FrK3I4 (Cmmm)

This crystal was derived from FrK3Cl4 (Cmmm; itself a constructed crystal) by replacing Cl by I.

Method
The geometry is from HSE06 (our DFT code, 480 eV cutoff) under symmetry constraints. Values from r2SCAN (our DFT code) and r2SCAN+SOC (our DFT code) follow a separate relaxation.

Computing times, on virtual CPUs of a shared AMD EPYC server
Method | k-points | One run
HSE06 (our DFT code) | 3×3×5 | 44 s on 4 CPUs
r2SCAN (our DFT code) | 3×3×5 | 48 s on 1 CPU
r2SCAN+SOC (our DFT code) | 3×3×5 | 72 s on 2 CPUs
rMGGAC (VASP) | 3×3×5 | not given
HISS+SOC (our DFT code) | 2×2×4 | 6.3 min on 12 CPUs
HSE06+BSE (VASP) | 3×3×6 | not given
One run is the wall time to compute the 8-atom cell from scratch, at fixed geometry with those k-points, plus any analysis of its bands, orbitals and charges, which differs between methods. Semilocal runs correct the energies, forces and stresses of HISS+SOC (our DFT code) for a coarse k-mesh, and a single run's time leaves them out. The time of a method with +BSE in its name includes its semilocal bands and screening, but not the run whose gap it borrows.

The formation energy's elemental references include the I2 molecule.

Structure
The crystal is orthorhombic (Cmmm). Its primitive cell in extended XYZ format, in Å:
8
Lattice="5.229 -7.3738 0 5.229 7.3738 0 0 0 5.194" pbc="T T T"
I 2.827 0 2.597
I 7.631 0 2.597
I 5.229 -3.544 0
I 5.229 3.544 0
K 5.229 0 0
K 2.615 3.687 2.597
K 2.615 -3.687 2.597
Fr 0 0 0

Fr has 6 I at 3.83 to 3.84 Å; K has 6 I at 3.54 to 3.69 Å.

Properties
Band gap (eV): HSE06 gives 4.64, r2SCAN gives 4.29, r2SCAN+SOC gives 3.98
Formation energy (eV/atom): HSE06 gives −1.676, r2SCAN gives −1.808, r2SCAN+SOC gives −1.797
Volume per atom (Å³): HSE06 gives 50.07, r2SCAN gives 49.24, r2SCAN+SOC gives 49.20
Harmonic-mean electron mass (m_e): r2SCAN gives 0.343, r2SCAN+SOC gives 0.341
Harmonic-mean hole mass (m_e): r2SCAN gives 1.23, r2SCAN+SOC gives 1.08

In HSE06 the gap is direct. Excitons were added by the Bethe-Salpeter equation (HSE06+BSE, in VASP), on PBEsol bands moved rigidly to the gap of HSE06. The equation's k-mesh and limited bands can put its refractive index 5% off, or 10% near the absorption edge. HSE06's gap is often 1 to 3 eV too narrow in a wide-gap crystal, and about 1 eV in a thin film, which puts the excitons too low by as much, and an index up to 15% too high. In HSE06+BSE, the mean refractive index at 589 nm is 1.93.

Stability
At 0 K, HSE06 finds no imaginary vibration at the zone centre, though PBEsol in our DFT code finds a vibration that is very soft or unstable.